Relaxed structures: amorphous Ho0.7Si0.3O1.41N0.16 on GaN

The learned potential PET-MAD made the insulator by melting and quenching. DFT then relaxed each cell, the stacks only partly.

A periodic stack with two interfaces, and hydrogen caps where the channel is cut (Ga120H18Ho30N128O68Si13), relaxed in r2SCAN:
377
Lattice="9.5674 5.5237 0 -9.5674 5.5237 0 0 0 46.0082" pbc="T T T"
Ga 3.108 5.425 0.006
Ga -1.593 8.331 -0.001
Ga -6.403 5.473 0.057
Ga 4.678 8.233 0.053
Ga -0.011 11.028 0.083
Ga 6.319 5.52 0.201
N -0.07 1.86 0.574
N 1.478 4.54 0.608
N -4.829 4.553 0.639
N -1.685 4.591 0.56
N -6.361 7.344 0.601
N -0.029 7.338 0.603
N 3.11 7.294 0.619
N -3.192 7.366 0.617
N 4.749 4.559 0.687
N 7.949 4.649 0.704
N 6.306 7.379 0.694
N 1.562 10.085 0.663
Ga -1.597 4.609 2.536
Ga 0.003 7.354 2.543
Ga 3.196 1.846 2.578
Ga -3.194 1.854 2.627
Ga -0.012 1.853 2.57
Ga -4.783 4.597 2.598
Ga 1.565 4.598 2.554
Ga 4.771 4.591 2.618
Ga -3.187 7.367 2.573
Ga 3.169 7.354 2.577
Ga -1.592 10.127 2.633
Ga 1.591 10.109 2.601
N 0 0 3.237
N -4.784 2.762 3.237
N -1.595 2.762 3.237
N 1.595 2.762 3.237
N 4.784 2.762 3.237
N -6.378 5.524 3.237
N -3.189 5.524 3.237
N 0 5.524 3.237
N 3.189 5.524 3.237
N 6.378 5.524 3.237
N -1.595 8.286 3.237
N 1.595 8.286 3.237
Ga 0 0 5.194
Ga -4.784 2.762 5.194
Ga -1.595 2.762 5.194
Ga 1.595 2.762 5.194
Ga 4.784 2.762 5.194
Ga -6.378 5.524 5.194
Ga -3.189 5.524 5.194
Ga 0 5.524 5.194
Ga 3.189 5.524 5.194
Ga 6.378 5.524 5.194
Ga -1.595 8.286 5.194
Ga 1.595 8.286 5.194
N -3.189 1.841 5.835
N 0 1.841 5.835
N 3.189 1.841 5.835
N -7.973 4.603 5.835
N -4.784 4.603 5.835
N -1.595 4.603 5.835
N 1.595 4.603 5.835
N 4.784 4.603 5.835
N 7.973 4.603 5.835
N -3.189 7.365 5.835
N 0 7.365 5.835
N 3.189 7.365 5.835
Ga -3.189 1.841 7.792
Ga 0 1.841 7.792
Ga 3.189 1.841 7.792
Ga -7.973 4.603 7.792
Ga -4.784 4.603 7.792
Ga -1.595 4.603 7.792
Ga 1.595 4.603 7.792
Ga 4.784 4.603 7.792
Ga 7.973 4.603 7.792
Ga -3.189 7.365 7.792
Ga 0 7.365 7.792
Ga 3.189 7.365 7.792
N 0 0 8.432
N -4.784 2.762 8.432
N -1.595 2.762 8.432
N 1.595 2.762 8.432
N 4.784 2.762 8.432
N -6.378 5.524 8.432
N -3.189 5.524 8.432
N 0 5.524 8.432
N 3.189 5.524 8.432
N 6.378 5.524 8.432
N -1.595 8.286 8.432
N 1.595 8.286 8.432
Ga 0 0 10.389
Ga -4.784 2.762 10.389
Ga -1.595 2.762 10.389
Ga 1.595 2.762 10.389
Ga 4.784 2.762 10.389
Ga -6.378 5.524 10.389
Ga -3.189 5.524 10.389
Ga 0 5.524 10.389
Ga 3.189 5.524 10.389
Ga 6.378 5.524 10.389
Ga -1.595 8.286 10.389
Ga 1.595 8.286 10.389
N -3.189 1.841 11.029
N 0 1.841 11.029
N 3.189 1.841 11.029
N -7.973 4.603 11.029
N -4.784 4.603 11.029
N -1.595 4.603 11.029
N 1.595 4.603 11.029
N 4.784 4.603 11.029
N 7.973 4.603 11.029
N -3.189 7.365 11.029
N 0 7.365 11.029
N 3.189 7.365 11.029
H -3.189 1.841 12.049
H 0 1.841 12.049
H 3.189 1.841 12.049
H -7.973 4.603 12.049
H -1.595 4.603 12.049
H 4.784 4.603 12.049
H -3.189 7.365 12.049
H 0 7.365 12.049
H 3.189 7.365 12.049
H -3.189 1.841 16.009
H 0 1.841 16.009
H 3.189 1.841 16.009
H -7.973 4.603 16.009
H -1.595 4.603 16.009
H 4.784 4.603 16.009
H -3.189 7.365 16.009
H 0 7.365 16.009
H 3.189 7.365 16.009
N -3.189 1.841 17.029
N 0 1.841 17.029
N 3.189 1.841 17.029
N -7.973 4.603 17.029
N -4.784 4.603 17.029
N -1.595 4.603 17.029
N 1.595 4.603 17.029
N 4.784 4.603 17.029
N 7.973 4.603 17.029
N -3.189 7.365 17.029
N 0 7.365 17.029
N 3.189 7.365 17.029
Ga 0 0 17.669
Ga -4.784 2.762 17.669
Ga -1.595 2.762 17.669
Ga 1.595 2.762 17.669
Ga 4.784 2.762 17.669
Ga -6.378 5.524 17.669
Ga -3.189 5.524 17.669
Ga 0 5.524 17.669
Ga 3.189 5.524 17.669
Ga 6.378 5.524 17.669
Ga -1.595 8.286 17.669
Ga 1.595 8.286 17.669
N 0 0 19.626
N -4.784 2.762 19.626
N -1.595 2.762 19.626
N 1.595 2.762 19.626
N 4.784 2.762 19.626
N -6.378 5.524 19.626
N -3.189 5.524 19.626
N 0 5.524 19.626
N 3.189 5.524 19.626
N 6.378 5.524 19.626
N -1.595 8.286 19.626
N 1.595 8.286 19.626
Ga -3.189 1.841 20.266
Ga 0 1.841 20.266
Ga 3.189 1.841 20.266
Ga -7.973 4.603 20.266
Ga -4.784 4.603 20.266
Ga -1.595 4.603 20.266
Ga 1.595 4.603 20.266
Ga 4.784 4.603 20.266
Ga 7.973 4.603 20.266
Ga -3.189 7.365 20.266
Ga 0 7.365 20.266
Ga 3.189 7.365 20.266
N -3.189 1.841 22.223
N 0 1.841 22.223
N 3.189 1.841 22.223
N -7.973 4.603 22.223
N -4.784 4.603 22.223
N -1.595 4.603 22.223
N 1.595 4.603 22.223
N 4.784 4.603 22.223
N 7.973 4.603 22.223
N -3.189 7.365 22.223
N 0 7.365 22.223
N 3.189 7.365 22.223
Ga 0 0 22.863
Ga -4.784 2.762 22.863
Ga -1.595 2.762 22.863
Ga 1.595 2.762 22.863
Ga 4.784 2.762 22.863
Ga -6.378 5.524 22.863
Ga -3.189 5.524 22.863
Ga 0 5.524 22.863
Ga 3.189 5.524 22.863
Ga 6.378 5.524 22.863
Ga -1.595 8.286 22.863
Ga 1.595 8.286 22.863
N 0 0 24.82
N -4.784 2.762 24.82
N -1.595 2.762 24.82
N 1.595 2.762 24.82
N 4.784 2.762 24.82
N -6.378 5.524 24.82
N -3.189 5.524 24.82
N 0 5.524 24.82
N 3.189 5.524 24.82
N 6.378 5.524 24.82
N -1.595 8.286 24.82
N 1.595 8.286 24.82
Ga 3.189 1.854 25.447
Ga -4.77 4.604 25.433
Ga 3.19 7.375 25.445
Ga -3.168 1.834 25.522
Ga 0.01 1.85 25.509
Ga -1.593 4.599 25.478
Ga 1.582 4.599 25.465
Ga 4.811 4.608 25.453
Ga 7.975 4.62 25.494
Ga -3.178 7.359 25.469
Ga 0.003 7.374 25.471
Ga 1.586 10.124 25.466
N -7.94 4.611 27.422
N -4.725 4.611 27.367
N -1.569 4.623 27.424
N 1.592 4.636 27.417
N 4.873 4.62 27.394
N 8.014 4.676 27.439
N -6.322 7.391 27.392
N -3.132 7.358 27.439
N 0.032 7.427 27.41
N 3.237 7.38 27.401
N -3.117 1.856 27.53
N 0.078 1.891 27.467
Ga -6.331 5.538 27.902
Ga 3.235 5.519 27.88
Ga -4.738 2.775 27.999
Ga -4.709 8.292 27.985
Ga 0.056 0.039 28.115
Ga -3.135 5.522 28.077
Ga -0.007 5.598 28.055
Ga 1.643 8.3 28.092
Ga -1.559 8.359 28.058
Ga -1.501 2.825 28.185
Ga 1.683 2.801 28.152
Ga 6.437 5.527 28.25
O 3.419 5.338 29.738
O -6.11 5.452 29.769
O 0.247 0.198 29.942
O -4.947 3.022 29.887
O 4.877 3.008 29.867
O -3.426 5.272 29.944
O -0.232 5.757 29.871
O 1.73 8.103 29.917
O -1.627 8.531 29.863
N 2.122 2.947 30.033
O -1.229 2.958 30.014
O 6.551 5.493 30.12
Si 3.524 3.805 30.405
Si -4.853 4.591 30.369
Ho 0.405 4.105 31.137
Ho -7.702 6.283 31.143
Ho 3.217 7.036 31.08
Ho -0.091 7.575 31.071
Ho -1.45 1.12 31.211
Ho -3.068 9.057 31.401
O 3.899 4.155 31.937
O -4.885 4.731 31.965
O 1.451 6.205 32.047
O 0.45 2.053 32.103
O -2.027 7.296 32.135
Ho -2.73 5.404 32.39
O -7.742 4.493 32.529
O -0.992 10.151 32.652
O -0.817 4.658 33.019
O 4.251 7.585 32.976
O -2.074 1.715 33.175
Si 0.468 9.921 33.451
O -4.272 8.024 33.746
Ho -0.307 2.693 34.024
Ho -5.696 4.028 33.978
O 0.457 8.383 34.041
Ho 3.605 3.958 34.113
O 5.465 5.394 34.206
Ho 0.831 6.014 34.188
O 1.483 3.925 34.276
O -6.265 6.419 34.256
Si 4.561 6.732 34.316
O -3.865 5.401 34.366
N -9.051 5.756 34.601
Si -4.653 6.779 34.657
Ho 7.642 5.69 34.754
O 3.093 6.105 34.77
Si -7.485 5.799 35.318
O 4.956 7.736 35.539
N -7.014 4.272 35.743
O -1.354 2.007 35.923
O -1.457 9.558 36.148
O 0.559 6.568 36.315
O -4.705 7.24 36.251
O 2.222 1.554 36.45
Ho 0.586 8.756 36.365
O 3.541 3.921 36.486
Si 3.556 2.392 37.031
Ho 3.643 6.143 37.084
Ho -3.002 2.758 37.313
Ho 0.227 1.947 37.54
Ho -2.937 9.038 37.522
O -2.134 4.653 37.703
O 5.577 5.596 37.723
Ho -0.028 5.882 38.303
O 0.758 3.783 38.55
O 3.701 2.38 38.615
O 0.848 8.495 38.603
O -1.589 1.848 38.675
N -2.27 7.143 38.674
N 2.386 6.386 38.928
Si -2.757 5.528 39.004
O 1.05 0.718 39.157
O -4.173 2.493 39.206
O -1.963 9.839 39.201
N -4.386 5.267 39.405
Si 2.015 7.882 39.701
Ho 2.939 4.295 39.86
Ho 6.486 6.11 39.873
Si -4.762 3.758 40.097
Ho 0.018 10.016 40.123
O -1.705 4.998 40.238
Ho -6.465 6.352 40.246
N 3.096 9.141 40.217
Ho -0.128 2.486 40.386
O 5.154 4.238 40.631
Ho -2.908 8.117 40.586
O 1.997 2.722 40.996
O 8.436 6.175 41.128
O 1.12 7.886 41.129
O -4.29 3.724 41.717
O -1.279 9.101 41.68
O 2.783 5.231 41.757
O -4.995 6.978 41.915
O -7.81 5.534 42.049
O -0.495 3.361 42.191
O 5.879 6.541 42.151
O -2.513 6.901 42.428
Ho -2.151 4.599 42.478
Ho 3.053 9.047 42.593
Ho 4.56 4.7 42.76
Ho 1.349 4.141 42.971
Ho 8.032 5.189 43.027
Ho -0.216 7.547 42.967
Si -3.989 6.923 43.179
Si -7.883 6.15 43.559
Si 5.948 7.274 43.602
N -0.274 5.489 43.903
O 1.749 2.192 44.075
O -2.35 2.659 44.076
O -4.376 8.268 44.074
O 1.598 8.255 44.052
O 0.235 0.142 44.203
O -6.625 5.332 44.219
O -3.761 5.613 44.152
O 4.575 7.951 44.151
O 3.094 4.766 44.335
O 6.185 5.753 44.347
O -1.374 8.842 44.286
Ga -0.096 5.514 45.758
Ga 1.543 8.246 45.894
Ga -4.765 8.293 45.947
Ga 1.594 2.706 45.977
Ga -1.716 2.765 45.953
Ga -3.274 5.532 45.968

A periodic stack with two interfaces, and hydrogen caps where the channel is cut (Ga120H18Ho30N128O68Si13), relaxed in r2SCAN:
377
Lattice="9.5674 5.5237 0 -9.5674 5.5237 0 0 0 46.4189" pbc="T T T"
Ga 6.394 5.532 0.049
Ga -3.144 5.52 0.124
Ga 3.169 5.547 0.074
Ga 1.598 8.306 0.141
Ga -4.722 2.745 0.282
N 0.077 1.839 0.571
N -7.941 4.627 0.629
N -1.545 4.591 0.607
N 1.584 4.607 0.572
N 4.766 4.565 0.584
N -6.329 7.323 0.646
N 0 7.346 0.588
N -1.547 10.126 0.589
N -3.117 1.829 0.712
N -4.745 4.608 0.696
N -3.169 7.377 0.67
N 3.198 7.361 0.741
Ga 0.017 1.838 2.532
Ga 1.58 4.596 2.546
Ga -3.162 1.838 2.636
Ga -7.971 4.623 2.578
Ga -4.788 4.622 2.629
Ga -1.577 4.596 2.567
Ga 4.779 4.59 2.578
Ga -6.376 7.362 2.571
Ga -3.191 7.375 2.607
Ga -0.009 7.35 2.568
Ga -1.575 10.127 2.56
Ga 3.183 7.359 2.663
N 0 0 3.237
N -4.784 2.762 3.237
N -1.595 2.762 3.237
N 1.595 2.762 3.237
N 4.784 2.762 3.237
N -6.378 5.524 3.237
N -3.189 5.524 3.237
N 0 5.524 3.237
N 3.189 5.524 3.237
N 6.378 5.524 3.237
N -1.595 8.286 3.237
N 1.595 8.286 3.237
Ga 0 0 5.194
Ga -4.784 2.762 5.194
Ga -1.595 2.762 5.194
Ga 1.595 2.762 5.194
Ga 4.784 2.762 5.194
Ga -6.378 5.524 5.194
Ga -3.189 5.524 5.194
Ga 0 5.524 5.194
Ga 3.189 5.524 5.194
Ga 6.378 5.524 5.194
Ga -1.595 8.286 5.194
Ga 1.595 8.286 5.194
N -3.189 1.841 5.834
N 0 1.841 5.834
N 3.189 1.841 5.834
N -7.973 4.603 5.834
N -4.784 4.603 5.834
N -1.595 4.603 5.834
N 1.595 4.603 5.834
N 4.784 4.603 5.834
N 7.973 4.603 5.834
N -3.189 7.365 5.834
N 0 7.365 5.834
N 3.189 7.365 5.834
Ga -3.189 1.841 7.791
Ga 0 1.841 7.791
Ga 3.189 1.841 7.791
Ga -7.973 4.603 7.791
Ga -4.784 4.603 7.791
Ga -1.595 4.603 7.791
Ga 1.595 4.603 7.791
Ga 4.784 4.603 7.791
Ga 7.973 4.603 7.791
Ga -3.189 7.365 7.791
Ga 0 7.365 7.791
Ga 3.189 7.365 7.791
N 0 0 8.432
N -4.784 2.762 8.432
N -1.595 2.762 8.432
N 1.595 2.762 8.432
N 4.784 2.762 8.432
N -6.378 5.524 8.432
N -3.189 5.524 8.432
N 0 5.524 8.432
N 3.189 5.524 8.432
N 6.378 5.524 8.432
N -1.595 8.286 8.432
N 1.595 8.286 8.432
Ga 0 0 10.389
Ga -4.784 2.762 10.389
Ga -1.595 2.762 10.389
Ga 1.595 2.762 10.389
Ga 4.784 2.762 10.389
Ga -6.378 5.524 10.389
Ga -3.189 5.524 10.389
Ga 0 5.524 10.389
Ga 3.189 5.524 10.389
Ga 6.378 5.524 10.389
Ga -1.595 8.286 10.389
Ga 1.595 8.286 10.389
N -3.189 1.841 11.029
N 0 1.841 11.029
N 3.189 1.841 11.029
N -7.973 4.603 11.029
N -4.784 4.603 11.029
N -1.595 4.603 11.029
N 1.595 4.603 11.029
N 4.784 4.603 11.029
N 7.973 4.603 11.029
N -3.189 7.365 11.029
N 0 7.365 11.029
N 3.189 7.365 11.029
H -3.189 1.841 12.049
H 0 1.841 12.049
H 3.189 1.841 12.049
H -7.973 4.603 12.049
H -1.595 4.603 12.049
H 4.784 4.603 12.049
H -3.189 7.365 12.049
H 0 7.365 12.049
H 3.189 7.365 12.049
H -3.189 1.841 16.009
H 0 1.841 16.009
H 3.189 1.841 16.009
H -7.973 4.603 16.009
H -1.595 4.603 16.009
H 4.784 4.603 16.009
H -3.189 7.365 16.009
H 0 7.365 16.009
H 3.189 7.365 16.009
N -3.189 1.841 17.029
N 0 1.841 17.029
N 3.189 1.841 17.029
N -7.973 4.603 17.029
N -4.784 4.603 17.029
N -1.595 4.603 17.029
N 1.595 4.603 17.029
N 4.784 4.603 17.029
N 7.973 4.603 17.029
N -3.189 7.365 17.029
N 0 7.365 17.029
N 3.189 7.365 17.029
Ga 0 0 17.669
Ga -4.784 2.762 17.669
Ga -1.595 2.762 17.669
Ga 1.595 2.762 17.669
Ga 4.784 2.762 17.669
Ga -6.378 5.524 17.669
Ga -3.189 5.524 17.669
Ga 0 5.524 17.669
Ga 3.189 5.524 17.669
Ga 6.378 5.524 17.669
Ga -1.595 8.286 17.669
Ga 1.595 8.286 17.669
N 0 0 19.626
N -4.784 2.762 19.626
N -1.595 2.762 19.626
N 1.595 2.762 19.626
N 4.784 2.762 19.626
N -6.378 5.524 19.626
N -3.189 5.524 19.626
N 0 5.524 19.626
N 3.189 5.524 19.626
N 6.378 5.524 19.626
N -1.595 8.286 19.626
N 1.595 8.286 19.626
Ga -3.189 1.841 20.266
Ga 0 1.841 20.266
Ga 3.189 1.841 20.266
Ga -7.973 4.603 20.266
Ga -4.784 4.603 20.266
Ga -1.595 4.603 20.266
Ga 1.595 4.603 20.266
Ga 4.784 4.603 20.266
Ga 7.973 4.603 20.266
Ga -3.189 7.365 20.266
Ga 0 7.365 20.266
Ga 3.189 7.365 20.266
N -3.189 1.841 22.223
N 0 1.841 22.223
N 3.189 1.841 22.223
N -7.973 4.603 22.223
N -4.784 4.603 22.223
N -1.595 4.603 22.223
N 1.595 4.603 22.223
N 4.784 4.603 22.223
N 7.973 4.603 22.223
N -3.189 7.365 22.223
N 0 7.365 22.223
N 3.189 7.365 22.223
Ga 0 0 22.863
Ga -4.784 2.762 22.863
Ga -1.595 2.762 22.863
Ga 1.595 2.762 22.863
Ga 4.784 2.762 22.863
Ga -6.378 5.524 22.863
Ga -3.189 5.524 22.863
Ga 0 5.524 22.863
Ga 3.189 5.524 22.863
Ga 6.378 5.524 22.863
Ga -1.595 8.286 22.863
Ga 1.595 8.286 22.863
N 0 0 24.82
N -4.784 2.762 24.82
N -1.595 2.762 24.82
N 1.595 2.762 24.82
N 4.784 2.762 24.82
N -6.378 5.524 24.82
N -3.189 5.524 24.82
N 0 5.524 24.82
N 3.189 5.524 24.82
N 6.378 5.524 24.82
N -1.595 8.286 24.82
N 1.595 8.286 24.82
Ga 1.587 4.609 25.435
Ga 4.798 4.619 25.407
Ga -6.388 7.356 25.394
Ga -3.187 1.843 25.5
Ga 0.015 1.857 25.497
Ga -4.784 4.598 25.454
Ga -1.6 4.6 25.503
Ga 7.957 4.613 25.488
Ga 3.183 7.348 25.527
Ga -3.205 7.37 25.496
Ga -0.018 7.371 25.483
Ga 1.589 10.121 25.466
N 1.525 4.659 27.349
N 4.841 4.659 27.288
N -6.422 7.295 27.296
N -3.196 1.893 27.448
N -4.818 4.578 27.392
N 7.937 4.665 27.439
N -0.11 7.406 27.448
N 1.567 10.088 27.436
N 0.086 1.898 27.46
N -1.639 4.634 27.495
N -3.312 7.393 27.496
N 3.139 7.295 27.592
Ga 4.572 2.865 27.938
Ga -0.007 0.034 28.003
Ga -6.413 5.514 27.98
Ga -0.03 5.557 28.028
Ga 1.748 2.86 28.055
Ga 3.216 5.324 28.104
Ga -3.265 5.531 28.073
Ga 6.335 5.592 28.146
Ga 1.506 8.27 28.108
Ga 4.759 8.275 28.081
Ga -1.72 8.359 28.126
Ga -1.561 2.766 28.183
N 3.26 3.705 29.335
O -6.211 5.533 29.83
O 9.523 5.528 29.865
O 0.274 5.613 29.92
O 5.869 5.632 29.931
O -2.079 8.539 29.935
N -1.462 2.499 29.997
O -4.823 3.118 29.977
O -3.546 5.403 29.975
O 1.037 8.251 29.967
Si -4.97 4.695 30.465
Si -0.399 1.418 30.71
Ho 5.434 3.576 30.841
Si 0.838 6.867 30.825
O 1.082 2 31.141
Ho -3.262 1.995 31.343
Ho 1.861 4.074 31.281
Ho -0.621 9.449 31.326
O 2.188 6.38 31.563
Ho -2.129 5.864 31.779
O -5.345 4.729 32.047
O -0.276 7.251 31.958
N -1.239 0.81 32.064
O -3.569 7.406 32.147
O 3.537 3.148 32.23
Ho -6.81 6.499 32.428
O -2.755 3.818 32.493
O 6.409 4.558 32.55
O 1.269 9.763 32.685
O 0.277 4.32 32.788
Ho 2.736 8.096 33.129
Si 7.49 5.531 33.311
O 4.803 7.466 33.312
Ho -0.572 2.55 33.786
O -0.973 9.917 33.846
Ho 5.079 3.092 33.923
N 1.065 1.011 34.023
Ho -4.26 4.51 34.048
O -1.996 5.897 33.985
Si 0.617 10.436 34.066
O -5.543 6.664 34.267
Ho 0.321 5.726 34.436
N 7.07 6.693 34.427
O -6.23 4.016 34.684
Si 5.36 6.631 34.679
O 4.838 5.098 34.787
O 1.867 7.136 34.773
Si -2.395 6.533 35.438
O -2.905 8.066 35.367
O 0.302 3.799 35.542
O 0.882 9.868 35.576
Ho -7.088 6.285 35.829
O -3.453 5.443 36.026
O 4.921 7.504 36.003
O -0.909 6.583 36.118
Ho 2.599 8.504 36.502
O 2.618 2.915 36.623
Ho -1.129 9.053 36.652
Si 1.048 3.342 36.944
O 0.456 1.811 37.268
O -6.412 4.972 37.381
O 8 5.47 37.559
O 0.594 8.256 37.795
Ho -4.274 4.974 38.024
Ho 5.759 6.668 37.995
O 0.796 4.517 38.061
O -2.28 7.864 38.085
Ho 4.254 3.302 38.196
Si -0.559 0.993 38.329
Ho -0.599 6.335 38.327
O 4.029 5.377 38.377
O -4.764 2.988 38.58
O -1.614 2.106 38.871
O -2.344 5.227 39.201
O -4.926 6.672 39.214
O -9.11 5.758 39.366
O 2.658 3.024 39.529
O 5.698 3.81 39.921
O 2.126 7.208 40.034
Ho 0.75 8.925 39.979
Ho 2.13 5.036 40.057
Ho -6.951 6.472 40.096
Ho -2.966 7.324 40.104
O 5.709 6.562 40.242
O -0.775 7.288 40.323
Ho -1.772 3.468 40.535
Ho 4.03 8.126 40.578
O -7.004 4.395 40.882
Si 5.455 5.099 40.859
O -3.697 3.734 41.533
O 0.219 4.814 41.485
O 3.92 5.088 41.524
O -0.819 2.135 41.993
O 6.388 4.929 42.194
O -6.565 6.916 42.234
O 0.256 8.835 42.181
O -2.777 6.884 42.413
Ho -0.445 6.852 42.48
O 3.457 8.216 42.76
Ho 1.74 10.016 43.076
Ho 0.245 3.507 43.341
Ho 7.916 6.198 43.344
Ho -4.352 4.297 43.431
Ho 4.693 4.603 43.581
Si -6.299 7.162 43.835
Si -3.129 7.202 43.974
Si 3.302 7.603 44.232
N -4.663 7.953 44.319
N 2.135 2.785 44.425
N -6.167 5.541 44.432
O -0.025 5.473 44.364
O 0.094 10.947 44.413
O -1.501 2.625 44.532
O 3.269 6.011 44.575
O -1.845 8.015 44.553
O 6.245 5.591 44.67
O -3.157 5.681 44.66
O 1.915 8.306 44.715
O 4.69 8.231 44.856
Ga 0.003 5.524 46.211
Ga 1.707 2.746 46.275
Ga -9.504 5.532 46.275
Ga -6.321 5.491 46.322
Ga -1.544 2.739 46.359
Ga -4.771 8.212 46.365
Ga -1.587 8.286 46.391
